Relaxed structures from a DFT study of these cases:
- an O vacancy with 2 N in place of 2 O beside it near the interface of amorphous SiO2 on amorphous InGaZnO4
- an O vacancy near the interface of amorphous SiO2 on amorphous InGaZnO4

They can include metastable forms and reference structures, such as a clean host or a free molecule. Learned potentials proposed many of the starting structures, and made any amorphous part.

A periodic cell (Ga20In20N2O147Si35Zn20, charge -1, net moment 1 μB), relaxed in HSE06:
244
Lattice="11 0 0 0 11 0 0 0 26.3236" pbc="T T T"
O 6.86 4.475 0.026
N 4.504 7.438 0.062
Si 9.315 9.966 0.097
N 7.593 9.581 0.332
O 9.648 0.476 0.377
O 6.772 1.8 0.449
Zn 8.849 2.119 0.54
O 4.652 3.607 0.555
Zn 0.377 5.941 0.645
O 1.614 7.518 0.562
O 2.135 2.546 0.745
Ga 6.387 0.009 0.764
In 5.27 5.682 0.805
O 2.178 10.51 0.836
O 9.456 6.199 1.034
O 10.108 9.012 1.174
In 8.324 7.807 1.661
Ga 0.911 8.728 1.92
Zn 2.911 3.89 2.029
O 9.049 3.232 2.122
In 1.906 1.024 2.221
O 0.999 4.756 2.2
O 5.982 10.763 2.535
O 4.262 5.344 2.665
Zn 4.529 9.387 2.681
Ga 10.662 3.612 2.858
O 2.72 8.484 2.868
O 0.738 10.281 3.131
O 5.975 2.808 3.219
O 0.11 7.496 3.154
O 0.411 2.012 3.315
Zn 7.837 2.462 3.358
O 3.47 10.949 3.414
O 3.085 2.542 3.473
O 8.118 8.548 3.615
Zn 3.651 6.976 3.718
Ga 5.502 4.48 3.789
Zn 0.807 5.883 3.928
Zn 7.379 10.289 3.868
In 5.021 1.175 4.039
O 6.954 5.577 3.953
O 8.516 0.855 4.206
Ga 2.202 9.834 4.177
O 5.119 8.211 4.269
O 10.331 4.504 4.509
In 10.598 0.604 4.628
In 9.916 8.124 4.693
Zn 6.824 7.384 4.802
O 2.427 6.128 4.96
Ga 2.516 2.176 5.19
O 6.178 10.896 5.322
O 1.667 0.555 5.44
In 8.381 4.927 5.356
O 4.725 4.532 5.465
O 7.264 3.169 5.648
O 2.586 9.011 5.737
O 10.42 9.822 5.669
O 8.569 6.942 5.801
O 4.203 1.83 5.918
Zn 5.05 9.299 5.976
O 0.162 7.017 6.101
In 7.882 1.237 6.333
O 10.059 1.844 6.299
O 1.837 3.539 6.291
Zn 10.83 3.634 6.323
Ga 3.133 4.958 6.303
Ga 1.869 7.503 6.511
Ga 5.644 3.531 6.755
O 6.216 7.959 6.985
O 9.414 4.786 7.288
In 1.982 10.475 7.27
O 2.964 6.363 7.465
Ga 9.98 6.629 7.484
O 8.143 10.551 7.522
Ga 4.476 0.965 7.647
O 6.092 1.84 7.619
Zn 10.008 9.821 7.55
O 4.233 10.141 7.572
O 6.549 4.921 7.718
O 3.965 3.873 7.905
Ga 7.507 8.867 7.9
O 2.721 1.238 8.224
O 1.569 8.614 8.203
Zn 10.32 1.639 8.321
O 9.193 8.127 8.251
Ga 2.356 3.007 8.444
Zn 5.693 6.638 8.401
O 0.274 10.963 8.437
O 8.458 2.236 8.46
Ga 7.951 4.037 8.593
O 0.526 3.238 8.749
O 0.332 6.164 8.781
Ga 6.795 1.487 9.39
In 2.271 6.958 9.402
O 4.336 7.634 9.51
Ga 10.763 4.677 9.648
O 6.828 9.111 9.615
O 5.015 0.704 9.694
In 4.733 9.615 9.705
Zn 4.801 4.074 9.807
O 6.599 3.305 9.937
O 8.932 4.872 9.94
Zn 0.89 9.623 9.968
O 3.089 3.017 10.248
O 6.302 6.153 10.447
O 3.488 5.554 10.573
O 2.839 10.112 10.75
O 7.648 0.731 10.836
In 8.329 9.714 10.881
O 10.295 10.337 10.868
In 3.144 1.113 10.977
O 1.377 7.986 11.099
Ga 7.934 5.835 11.222
O 0.522 4.964 11.317
Ga 4.776 6.732 11.311
O 9.767 2.49 11.455
Zn 2.356 4.28 11.518
O 8.997 7.251 11.686
In 7.738 2.667 11.789
Ga 10.586 0.883 11.86
O 1.284 1.567 11.993
O 4.744 8.479 12.064
In 0.128 6.897 12.35
O 5.733 2.513 12.363
Zn 10.564 3.831 12.614
O 7.615 4.629 12.582
In 2.692 8.912 12.712
O 7.574 9.485 12.8
O 3.619 1.139 13.052
O 4.577 5.704 13.073
O 9.94 0.034 13.435
O 2.201 6.855 13.386
Si 5.126 1.54 13.536
O 2.465 4.168 13.452
Zn 8.516 7.907 13.52
Ga 5.76 9.195 13.512
O 5.937 0.133 13.647
Zn 7.916 0.205 13.737
O 10.267 5.485 13.665
O 10.407 8.374 13.716
O 1.378 10.113 13.77
In 5.97 4.219 13.885
Si 3.129 5.618 13.888
In 1.924 2.06 13.984
O 8.242 2.095 14.013
O 10.876 2.684 14.149
Si 10.846 9.863 14.163
O 6.681 7.777 14.408
O 4.098 9.222 14.508
O 5.125 2.536 14.78
Si 9.485 2.543 14.973
Si 9.778 5.445 15.201
O 8.674 6.633 15.417
O 9.111 4.018 15.544
O 6.368 5.313 15.507
O 3.431 5.634 15.477
Si 7.03 6.731 15.613
O 10.379 10.019 15.727
O 2.136 2.005 15.954
Si 4.084 9.705 16.065
O 9.749 1.548 16.215
O 0.049 5.684 16.15
O 5.392 10.633 16.25
O 2.769 10.514 16.506
O 7.91 10.793 16.46
Si 9.518 0.015 16.657
Si 3.612 5.122 17.005
O 6.685 7.391 17.042
Si 2.49 1 17.126
O 4.418 3.75 17.076
O 4.273 8.48 17.084
Si 6.52 0.208 17.225
O 6.323 1.802 17.415
O 2.118 4.95 17.625
Si 0.61 5.524 17.64
O 4.467 6.13 17.944
Si 5.293 7.505 17.861
O 3.796 1.424 18.005
Si 4.968 2.535 17.954
O 1.283 0.921 18.194
O 9.926 10.788 18.192
O 0.621 7.02 18.264
O 10.63 4.578 18.516
O 6.465 10.527 18.683
Si 10.947 0.723 19.043
O 10.14 2.099 19.29
O 5.766 8.075 19.307
O 5.335 3.091 19.435
O 2.642 8.145 19.592
Si 1.203 7.412 19.703
Si 10.381 3.606 19.782
Si 5.916 9.599 19.874
O 4.41 9.959 20.364
O 0.311 0.051 20.453
O 3.135 4.018 20.518
O 0.203 8.423 20.464
O 1.392 6.063 20.553
O 0.675 3.571 20.733
Si 4.721 3.861 20.699
O 9.133 4.115 20.692
O 5.285 5.373 20.855
Si 3.369 8.839 20.871
Si 1.795 4.628 21.146
O 6.856 9.79 21.157
Si 0.638 9.738 21.317
O 4.058 7.651 21.738
O 2.209 9.602 21.696
O 5.013 3.042 22.053
Si 5.035 6.41 22.071
Si 8.85 3.991 22.282
O 6.491 6.968 22.426
O 7.589 3.036 22.54
O 6.14 0.842 22.729
O 1.919 4.839 22.735
O 10.839 9.803 22.689
Si 6.807 10.375 22.686
O 8.899 8.029 22.861
Si 6.164 2.418 22.989
O 10.191 3.491 23.023
O 8.542 5.429 22.981
O 8.364 10.589 23.11
Si 7.856 6.872 23.245
O 4.4 5.565 23.32
Si 9.463 9.454 23.414
O 6.044 9.392 23.668
Si 2.951 5.122 23.937
O 5.848 2.776 24.535
Si 10.569 3.536 24.602
O 2.978 3.743 24.797
O 2.495 6.397 24.82
O 7.548 6.888 24.845
O 0.73 2.451 24.853
O 9.773 9.379 24.977
O 2.933 0.981 25.095
O 2.872 9.135 25.119
O 10.861 5.02 25.22
O 9.137 3.226 25.331
Si 2.241 2.427 25.451
In 6.072 8.526 25.478
In 8.67 5.28 25.744
Si 2.883 7.64 25.817
Si 3.182 10.557 25.892
Si 5.98 3.093 26.119
O 4.776 10.474 26.297

A periodic cell (Ga20In20N2O147Si35Zn20, charge -1, net moment 1 μB), relaxed in HSE06:
244
Lattice="11 0 0 0 11 0 0 0 26.3236" pbc="T T T"
Si 9.387 9.964 0.029
O 6.642 4.544 0.139
O 9.797 0.474 0.17
N 7.669 9.612 0.32
Zn 8.985 2.094 0.446
N 4.506 7.808 0.366
O 6.948 1.842 0.49
O 1.573 7.626 0.549
O 4.565 3.075 0.635
Zn 0.331 5.94 0.615
Ga 6.47 0.07 0.729
O 1.981 2.561 0.742
O 9.358 6.246 0.938
O 2.812 10.635 0.938
In 5.593 6.141 1.173
O 10.138 9.056 1.172
In 8.393 7.889 1.636
Zn 3.15 3.773 1.871
O 9.108 3.205 2.035
Ga 0.829 8.63 2.025
Zn 4.157 9.471 2.115
In 1.958 1.04 2.233
O 0.951 4.803 2.155
O 5.845 10.689 2.403
O 4.303 5.317 2.62
Ga 10.697 3.599 2.816
O 2.598 8.421 2.915
O 0.761 10.293 3.04
Zn 7.836 2.385 3.159
O 5.983 2.728 3.24
O 10.944 7.43 3.157
O 0.428 2.003 3.321
O 3.104 2.523 3.452
O 3.443 10.888 3.474
O 8.059 8.521 3.561
Ga 5.481 4.393 3.791
O 6.946 5.492 3.821
Zn 3.641 6.99 3.79
Zn 7.25 10.236 3.77
Zn 0.789 5.849 3.888
In 4.994 1.099 4.016
O 8.463 0.801 4.089
Ga 2.163 9.823 4.205
O 5.094 8.104 4.369
O 10.31 4.461 4.484
In 10.544 0.586 4.573
Zn 6.762 7.289 4.747
In 9.806 8.068 4.739
O 2.372 6.098 4.958
Ga 2.487 2.136 5.163
In 8.362 4.868 5.298
O 6.177 10.86 5.292
O 1.611 0.523 5.427
O 4.7 4.515 5.457
O 10.372 9.797 5.603
O 7.217 3.168 5.684
O 8.433 6.88 5.74
O 2.487 8.97 5.756
O 4.167 1.782 5.895
Zn 5.041 9.23 5.98
O 0.079 6.986 6.124
O 9.982 1.81 6.249
In 7.816 1.196 6.26
O 1.801 3.497 6.266
Zn 10.793 3.591 6.295
Ga 3.093 4.922 6.295
Ga 1.796 7.459 6.526
Ga 5.617 3.521 6.767
O 6.179 7.955 7.083
O 9.377 4.764 7.268
In 1.954 10.441 7.273
O 2.888 6.314 7.469
Zn 9.982 9.797 7.497
O 8.125 10.538 7.495
Ga 4.442 0.937 7.622
O 6.058 1.808 7.608
Ga 9.971 6.568 7.552
O 4.205 10.112 7.551
O 6.498 4.899 7.756
O 3.923 3.838 7.887
Ga 7.488 8.867 7.93
O 2.692 1.203 8.218
O 9.175 8.1 8.213
O 1.527 8.581 8.228
Zn 10.262 1.599 8.283
Ga 2.318 2.968 8.435
O 0.231 10.934 8.406
O 8.426 2.222 8.461
Zn 5.705 6.624 8.452
Ga 7.928 4.019 8.581
O 0.487 3.194 8.734
O 0.312 6.115 8.822
Ga 6.769 1.475 9.375
In 2.258 6.93 9.418
O 4.308 7.616 9.535
O 6.827 9.127 9.648
O 4.989 0.682 9.691
Ga 10.746 4.614 9.68
In 4.717 9.597 9.694
Zn 4.77 4.047 9.792
O 6.566 3.288 9.938
O 8.914 4.856 9.933
Zn 0.863 9.597 9.967
O 3.055 2.992 10.236
O 6.309 6.172 10.468
O 3.492 5.523 10.582
O 7.625 0.738 10.832
O 2.818 10.094 10.752
In 8.317 9.742 10.91
O 10.289 10.341 10.877
In 3.134 1.093 10.98
O 1.365 7.966 11.113
Ga 7.936 5.826 11.231
O 0.514 4.936 11.336
Ga 4.769 6.717 11.329
O 9.757 2.486 11.467
Zn 2.35 4.253 11.527
O 9.005 7.232 11.708
In 7.722 2.659 11.779
Ga 10.583 0.882 11.876
O 1.279 1.564 12.005
O 4.738 8.469 12.078
O 5.723 2.517 12.378
In 0.124 6.885 12.369
Zn 10.543 3.826 12.636
O 7.621 4.615 12.587
In 2.686 8.903 12.715
O 7.579 9.486 12.829
O 3.614 1.133 13.055
O 4.58 5.695 13.085
O 2.203 6.843 13.399
O 9.936 0.029 13.452
Si 5.118 1.536 13.544
O 2.468 4.157 13.461
Zn 8.517 7.902 13.532
Ga 5.757 9.189 13.517
O 5.934 0.132 13.644
O 10.273 5.482 13.689
O 10.408 8.372 13.742
Zn 7.911 0.203 13.793
O 1.377 10.108 13.779
In 5.976 4.207 13.896
Si 3.131 5.606 13.898
In 1.921 2.055 13.992
O 8.238 2.098 14.034
O 10.873 2.683 14.163
Si 10.847 9.863 14.181
O 6.679 7.773 14.422
O 4.095 9.22 14.513
O 5.116 2.528 14.793
Si 9.482 2.551 14.988
Si 9.782 5.448 15.223
O 8.677 6.636 15.435
O 6.373 5.306 15.515
O 3.435 5.615 15.488
O 9.111 4.024 15.564
Si 7.031 6.726 15.624
O 10.394 10.035 15.751
O 2.128 2.002 15.964
Si 4.085 9.713 16.065
O 9.757 1.568 16.236
O 0.052 5.685 16.174
O 5.386 10.659 16.233
O 7.914 10.815 16.424
O 2.763 10.509 16.51
Si 9.521 0.035 16.666
Si 3.62 5.115 17.018
Si 2.481 0.994 17.132
O 4.442 3.753 17.115
O 6.691 7.38 17.057
O 4.298 8.5 17.091
Si 6.524 0.219 17.203
O 6.323 1.805 17.434
O 2.127 4.918 17.635
Si 0.631 5.525 17.657
Si 5.298 7.511 17.87
O 3.788 1.413 18.008
Si 4.962 2.52 17.983
O 4.453 6.147 17.951
O 1.274 0.913 18.203
O 9.894 10.835 18.216
O 0.689 7.026 18.263
O 10.637 4.615 18.555
O 6.49 10.508 18.644
Si 10.942 0.745 19.065
O 5.776 8.081 19.319
O 10.183 2.14 19.351
O 5.301 3.032 19.486
O 2.697 8.219 19.561
Si 1.29 7.428 19.69
Si 10.382 3.658 19.83
Si 5.963 9.611 19.861
O 4.476 9.992 20.396
O 0.301 0.044 20.465
O 1.56 6.092 20.538
O 0.265 8.406 20.461
O 3.111 3.894 20.669
O 9.102 4.16 20.709
O 0.644 3.685 20.819
Si 4.709 3.802 20.759
O 5.21 5.343 20.826
Si 3.412 8.879 20.865
O 6.944 9.847 21.107
Si 1.826 4.67 21.229
Si 0.671 9.731 21.31
O 4.066 7.666 21.723
O 2.247 9.641 21.684
Si 5.04 6.413 22.024
O 5.083 3.032 22.12
Si 8.839 4.001 22.301
O 6.528 6.941 22.279
O 7.652 2.959 22.558
O 10.873 9.747 22.685
Si 6.863 10.355 22.66
O 6.178 0.806 22.812
O 1.953 4.981 22.812
O 8.912 7.97 22.843
O 10.215 3.579 23.011
Si 6.223 2.39 23.057
O 8.451 5.389 23.072
O 8.409 10.54 23.137
Si 7.803 6.874 23.226
O 4.462 5.606 23.324
Si 9.498 9.382 23.4
O 6.109 9.269 23.539
Si 3.024 5.227 24
O 5.949 2.788 24.597
Si 10.598 3.662 24.582
O 0.762 2.576 24.795
O 7.423 6.916 24.817
O 3.01 3.867 24.891
O 2.713 6.522 24.923
O 2.921 1.085 25.035
O 9.813 9.251 24.961
O 2.932 9.261 25.12
O 10.869 5.137 25.192
O 9.156 3.322 25.31
In 6.083 8.655 25.44
Si 2.244 2.52 25.462
In 8.503 5.269 25.722
Si 3.411 10.71 25.764
Si 2.914 7.803 25.915
O 5.048 10.669 25.878
Si 5.946 3.046 26.212

A periodic cell (Ga20In20N2O147Si35Zn20, charge -2), relaxed in HSE06:
244
Lattice="11 0 0 0 11 0 0 0 26.3236" pbc="T T T"
Si 9.342 9.95 0.081
O 9.824 0.446 0.24
O 6.556 4.532 0.178
N 7.625 9.659 0.289
Zn 9.036 2.091 0.384
N 4.428 7.905 0.406
O 6.999 1.862 0.485
O 1.519 7.7 0.512
O 4.556 2.884 0.61
Zn 0.332 5.964 0.59
Ga 6.455 0.105 0.706
O 1.967 2.612 0.751
O 9.407 6.265 0.939
O 2.767 10.679 0.897
O 10.019 9.018 1.246
In 5.735 6.374 1.326
In 8.199 7.812 1.643
Zn 3.271 3.753 1.831
O 9.137 3.205 1.998
Ga 0.751 8.635 2.009
Zn 4.106 9.454 1.992
In 1.949 1.062 2.215
O 0.943 4.836 2.158
O 5.848 10.728 2.391
O 4.354 5.329 2.603
Ga 10.709 3.621 2.799
O 2.577 8.407 2.893
O 0.746 10.303 3.029
Zn 7.846 2.362 3.069
O 10.974 7.44 3.202
O 0.451 2.033 3.342
O 6.011 2.748 3.259
O 3.136 2.522 3.434
O 3.436 10.876 3.426
O 8.055 8.513 3.625
Zn 7.248 10.232 3.739
Ga 5.507 4.416 3.797
Zn 3.643 6.991 3.755
O 6.969 5.499 3.933
Zn 0.813 5.853 3.873
In 4.988 1.097 3.964
O 8.466 0.808 4.067
Ga 2.17 9.798 4.156
O 5.094 8.066 4.407
O 10.317 4.456 4.493
In 10.547 0.588 4.553
In 9.81 8.083 4.738
Zn 6.786 7.298 4.827
O 2.386 6.106 4.963
Ga 2.491 2.142 5.133
In 8.387 4.85 5.328
O 6.173 10.867 5.274
O 1.61 0.539 5.414
O 4.7 4.499 5.46
O 10.369 9.816 5.616
O 7.228 3.164 5.741
O 2.481 8.988 5.741
O 8.499 6.869 5.83
O 4.168 1.77 5.87
Zn 5.035 9.237 5.957
O 0.099 7.011 6.131
In 7.801 1.179 6.221
O 9.974 1.804 6.247
O 1.813 3.492 6.264
Zn 10.806 3.576 6.276
Ga 3.1 4.923 6.288
Ga 1.819 7.46 6.502
Ga 5.624 3.518 6.77
O 6.193 7.949 7.072
In 1.933 10.452 7.241
O 9.394 4.746 7.301
O 2.897 6.316 7.469
Ga 9.936 6.594 7.509
Zn 9.97 9.817 7.499
O 4.214 10.107 7.541
O 8.107 10.553 7.504
Ga 4.435 0.932 7.575
O 6.045 1.797 7.619
O 6.49 4.898 7.779
O 3.924 3.833 7.889
Ga 7.489 8.871 7.926
O 2.7 1.193 8.214
O 9.177 8.126 8.249
O 1.557 8.601 8.233
Zn 10.252 1.608 8.271
Ga 2.32 2.96 8.422
Zn 5.705 6.626 8.446
O 0.229 10.946 8.41
O 8.423 2.216 8.49
Ga 7.933 4.011 8.578
O 0.493 3.197 8.734
O 0.292 6.145 8.812
Ga 6.763 1.462 9.373
In 2.248 6.93 9.404
O 4.309 7.613 9.536
Ga 10.741 4.633 9.646
O 6.814 9.121 9.642
O 4.987 0.671 9.718
In 4.703 9.598 9.666
Zn 4.766 4.042 9.778
O 6.557 3.277 9.945
Zn 0.87 9.594 9.947
O 8.909 4.834 9.951
O 3.052 2.986 10.234
O 6.31 6.172 10.476
O 3.486 5.522 10.58
O 7.624 0.727 10.838
O 2.817 10.087 10.761
In 8.318 9.731 10.884
O 10.293 10.321 10.879
In 3.15 1.087 10.974
O 1.365 7.96 11.113
Ga 7.935 5.818 11.232
O 0.506 4.931 11.32
Ga 4.765 6.714 11.321
O 9.758 2.466 11.478
Zn 2.341 4.249 11.514
O 9.008 7.22 11.71
In 7.724 2.662 11.756
Ga 10.59 0.864 11.869
O 1.285 1.546 12.008
O 4.732 8.453 12.09
O 5.735 2.51 12.391
In 0.122 6.874 12.358
Zn 10.548 3.816 12.625
O 7.625 4.609 12.593
In 2.683 8.897 12.703
O 7.576 9.477 12.808
O 3.62 1.129 13.059
O 4.58 5.682 13.085
O 2.203 6.835 13.399
O 9.943 0.018 13.452
O 2.465 4.149 13.455
Zn 8.518 7.902 13.523
Ga 5.758 9.183 13.513
Si 5.123 1.529 13.551
O 5.939 0.124 13.651
Zn 7.917 0.205 13.74
O 10.283 5.47 13.69
O 10.408 8.36 13.744
O 1.381 10.092 13.791
In 5.979 4.198 13.894
Si 3.131 5.596 13.892
In 1.924 2.047 13.99
O 8.242 2.089 14.036
O 10.879 2.678 14.163
Si 10.848 9.85 14.184
O 6.691 7.775 14.427
O 4.103 9.22 14.518
O 5.117 2.52 14.8
Si 9.487 2.54 14.985
Si 9.789 5.437 15.222
O 8.683 6.622 15.438
O 6.373 5.305 15.511
O 3.433 5.607 15.485
O 9.117 4.013 15.566
Si 7.039 6.721 15.624
O 10.39 10.022 15.753
O 2.123 1.99 15.967
Si 4.095 9.711 16.068
O 9.764 1.557 16.235
O 0.055 5.677 16.18
O 5.391 10.659 16.246
O 2.773 10.505 16.518
O 7.918 10.807 16.453
Si 9.524 0.027 16.671
Si 3.623 5.115 17.016
Si 2.487 0.988 17.138
O 4.443 3.752 17.112
O 6.699 7.371 17.06
O 4.306 8.495 17.09
Si 6.527 0.219 17.219
O 6.328 1.808 17.442
O 2.132 4.923 17.638
Si 0.633 5.521 17.663
O 4.46 6.145 17.948
Si 5.306 7.509 17.873
O 3.794 1.417 18.011
Si 4.967 2.526 17.988
O 1.29 0.896 18.218
O 9.909 10.824 18.217
O 0.68 7.023 18.27
O 10.647 4.601 18.558
O 6.483 10.516 18.663
Si 10.953 0.73 19.075
O 5.78 8.083 19.319
O 10.203 2.129 19.351
O 5.308 3.049 19.484
O 2.682 8.227 19.563
Si 1.283 7.423 19.699
Si 10.397 3.647 19.838
Si 5.958 9.609 19.877
O 4.467 9.99 20.398
O 0.292 0.025 20.475
O 1.569 6.081 20.528
O 0.255 8.389 20.482
O 3.126 3.892 20.683
O 9.113 4.139 20.705
O 0.664 3.677 20.82
Si 4.726 3.816 20.768
O 5.217 5.358 20.829
Si 3.4 8.88 20.871
O 6.939 9.835 21.122
Si 1.84 4.669 21.242
Si 0.654 9.716 21.334
O 4.056 7.665 21.716
O 2.234 9.636 21.693
Si 5.042 6.425 22.035
O 5.122 3.043 22.116
Si 8.848 4.001 22.304
O 6.522 6.971 22.281
O 7.692 2.922 22.561
O 10.855 9.738 22.705
Si 6.852 10.342 22.68
O 6.178 0.802 22.799
O 1.966 4.998 22.816
O 8.908 7.962 22.886
O 10.234 3.622 23.014
O 8.417 5.387 23.024
Si 6.249 2.382 23.058
Si 7.791 6.863 23.244
O 8.396 10.523 23.166
O 4.461 5.618 23.327
Si 9.49 9.372 23.449
O 6.072 9.272 23.55
Si 3.017 5.279 24.022
O 5.976 2.781 24.593
Si 10.638 3.747 24.582
O 0.763 2.611 24.792
O 7.39 6.893 24.822
O 3.012 3.932 24.931
O 2.724 6.604 24.898
O 2.906 1.145 25.006
O 9.818 9.261 25.005
O 0.011 5.192 25.149
O 2.892 9.33 25.073
O 9.2 3.418 25.332
Si 2.24 2.571 25.473
In 6.043 8.673 25.465
Si 3.387 10.766 25.73
In 8.4 5.271 25.854
Si 2.877 7.886 25.905
O 5.021 10.726 25.859
Si 5.946 3.03 26.215

A periodic cell (Ga20In20N2O147Si35Zn20, charge +2), relaxed in HSE06:
244
Lattice="11 0 0 0 11 0 0 0 26.3236" pbc="T T T"
O 4.506 2.973 0.108
In 4.703 5.195 0.324
O 6.858 1.62 0.37
N 7.609 9.394 0.42
O 4.68 10.327 0.396
O 1.621 7.613 0.517
Zn 8.938 2.023 0.564
Zn 0.295 6.052 0.637
Ga 6.443 10.881 0.848
O 9.295 6.221 0.997
O 2.032 10.619 0.95
O 2.236 2.853 1.081
O 10.236 9.245 1.075
Ga 0.994 9.01 1.839
In 8.807 7.938 1.896
O 8.937 3.145 2.13
In 1.906 1.223 2.344
O 0.719 4.922 2.251
O 4.258 5.321 2.397
Zn 2.542 4.222 2.598
O 6.055 10.874 2.629
Zn 4.502 9.567 2.654
Ga 10.483 3.684 2.901
O 2.63 8.613 2.854
O 10.807 7.681 3.074
O 5.91 2.881 3.155
O 0.695 10.416 3.228
O 3.45 0.074 3.443
O 0.334 2.136 3.381
Zn 7.75 2.462 3.448
Zn 3.585 7.065 3.6
O 3.029 2.673 3.674
Ga 5.462 4.578 3.68
O 8.07 8.617 3.698
O 6.899 5.678 3.96
Zn 0.524 6.07 3.965
Zn 7.32 10.347 4.008
In 5.005 1.29 4.097
O 5.034 8.269 4.178
Ga 2.179 9.957 4.223
O 8.501 0.881 4.331
O 10.16 4.569 4.545
O 2.386 5.85 4.485
In 10.593 0.692 4.713
Zn 6.729 7.449 4.836
In 9.854 8.292 4.833
Ga 2.525 2.256 5.37
O 4.696 4.634 5.393
In 8.231 4.981 5.44
O 6.059 10.938 5.383
O 1.687 0.634 5.52
O 7.181 3.168 5.607
O 2.596 9.069 5.738
O 10.533 9.904 5.816
O 8.563 6.997 5.864
O 4.249 1.964 6.022
O 0.183 7.024 6.011
Zn 4.931 9.338 5.973
Ga 3.041 5.1 6.075
Zn 10.789 3.726 6.317
In 7.876 1.321 6.426
O 10.066 1.917 6.384
O 1.814 3.652 6.382
Ga 1.74 7.722 6.632
Ga 5.526 3.559 6.728
O 6.182 8.01 6.919
O 9.384 4.822 7.301
O 2.889 6.462 7.27
In 1.971 10.588 7.347
Ga 9.923 6.668 7.437
O 8.117 10.577 7.516
O 4.167 10.193 7.613
Ga 4.5 1 7.734
O 6.109 1.885 7.687
O 6.564 4.939 7.65
Zn 9.981 9.927 7.686
O 4.005 4.003 7.94
Ga 7.476 8.892 7.89
O 9.18 8.176 8.237
O 1.509 8.702 8.232
O 2.73 1.359 8.255
Zn 5.639 6.635 8.309
Zn 10.357 1.755 8.404
Ga 2.382 3.156 8.44
O 0.282 0.062 8.537
O 8.467 2.279 8.509
Ga 7.917 4.07 8.615
O 0.321 6.231 8.711
O 0.545 3.325 8.802
Ga 6.775 1.503 9.448
In 2.243 6.981 9.371
O 4.304 7.64 9.416
Ga 10.732 4.771 9.628
O 6.804 9.117 9.613
O 5.002 0.714 9.728
In 4.713 9.614 9.743
Zn 4.813 4.138 9.811
O 8.902 4.955 9.92
O 6.6 3.316 9.999
Zn 0.85 9.661 10.043
O 3.111 3.079 10.26
O 6.224 6.107 10.41
O 3.393 5.619 10.55
O 2.8 10.129 10.718
O 7.614 0.735 10.895
In 3.046 1.144 10.891
O 10.217 10.349 10.861
In 8.281 9.645 10.957
O 1.344 8.011 11.083
Ga 7.881 5.891 11.191
O 0.472 5.037 11.303
Ga 4.718 6.751 11.264
O 9.771 2.532 11.429
Zn 2.297 4.309 11.492
O 8.906 7.337 11.669
In 7.78 2.673 11.842
Ga 10.525 0.895 11.855
O 1.23 1.571 11.954
O 4.726 8.504 11.997
O 5.737 2.558 12.429
In 0.111 6.928 12.366
Zn 10.575 3.873 12.616
O 7.608 4.668 12.553
In 2.664 8.928 12.699
O 7.532 9.501 12.889
O 3.575 1.137 12.972
O 4.517 5.705 13.012
O 9.891 0.051 13.43
O 2.396 4.162 13.418
O 2.166 6.866 13.367
Si 5.054 1.492 13.495
Ga 5.724 9.156 13.51
Zn 8.494 7.898 13.568
O 5.88 0.136 13.691
O 10.264 5.518 13.685
O 10.384 8.404 13.697
O 1.35 10.163 13.713
In 5.953 4.321 13.803
Zn 7.875 0.186 13.908
Si 3.072 5.606 13.851
In 1.857 2.018 13.952
O 8.201 2.108 14.005
O 10.836 2.69 14.129
Si 10.828 9.893 14.14
O 6.605 7.676 14.345
O 4.052 9.191 14.455
O 5.034 2.611 14.663
Si 9.449 2.561 14.968
Si 9.765 5.458 15.223
O 3.421 5.586 15.423
O 8.644 6.648 15.397
O 9.076 4.034 15.526
O 6.378 5.242 15.5
Si 6.995 6.689 15.589
O 10.411 10.046 15.711
O 2.131 1.904 15.914
Si 4.028 9.594 16.044
O 9.709 1.561 16.203
O 10.996 5.668 16.223
O 5.382 10.45 16.26
O 7.899 10.767 16.304
O 2.745 10.434 16.498
Si 9.502 0.017 16.618
O 4.428 3.634 16.916
Si 3.591 5.002 16.926
O 6.612 7.345 16.997
O 4.156 8.308 16.984
Si 2.446 0.913 17.121
Si 6.526 0.092 17.172
O 6.268 1.679 17.321
O 2.109 4.751 17.535
Si 0.629 5.391 17.672
Si 5.203 7.395 17.802
Si 4.945 2.458 17.878
O 4.432 5.988 17.895
O 3.748 1.379 17.985
O 1.227 0.812 18.173
O 9.824 10.769 18.162
O 0.752 6.841 18.368
O 10.673 4.435 18.563
O 6.6 10.416 18.63
Si 10.907 0.589 19.058
O 5.679 7.999 19.223
O 5.354 3.121 19.292
O 10.179 1.982 19.421
O 2.748 8.11 19.583
Si 1.412 7.217 19.775
Si 5.953 9.499 19.787
Si 10.48 3.493 19.86
O 4.478 10.005 20.25
O 0.234 10.768 20.393
O 1.829 5.864 20.55
O 0.381 8.12 20.626
Si 4.879 3.818 20.652
O 5.113 5.423 20.716
O 0.812 3.456 20.756
O 3.301 3.611 20.84
Si 3.454 8.895 20.819
O 9.318 4.049 20.857
O 6.866 9.49 21.102
Si 1.979 4.419 21.238
Si 0.7 9.55 21.33
O 4.207 7.78 21.729
O 2.287 9.634 21.65
O 5.664 3.161 21.881
Si 5.06 6.439 21.965
O 6.586 6.79 22.308
O 6.268 0.67 22.433
Si 9.109 3.788 22.439
Si 6.858 10.174 22.581
O 8.088 2.572 22.665
O 10.919 9.579 22.724
Si 6.529 2.198 22.81
O 1.982 4.704 22.842
O 8.999 7.709 22.796
O 8.42 10.295 22.994
O 10.49 3.508 23.208
O 8.471 5.116 23.178
Si 7.884 6.634 23.208
O 4.408 5.673 23.267
Si 9.507 9.162 23.33
O 6.048 9.361 23.699
Si 2.941 5.398 23.909
O 6.064 2.467 24.335
O 2.387 6.821 24.455
Si 10.898 3.69 24.774
O 7.48 6.755 24.8
O 9.658 9.033 24.924
O 1.215 2.817 25.082
O 3.12 4.417 25.229
O 10.957 5.254 25.23
O 2.867 9.35 25.197
O 3.105 1.157 25.433
In 6.176 8.366 25.433
O 9.48 3.308 25.562
Si 2.777 7.804 25.684
Si 2.716 2.747 25.844
In 8.555 5.165 25.759
Si 6.026 2.768 25.897
N 4.429 7.25 26.095
Si 3.174 10.68 26.101
O 9.464 0.436 26.154
O 6.618 4.292 26.22
Si 9.268 9.892 26.229
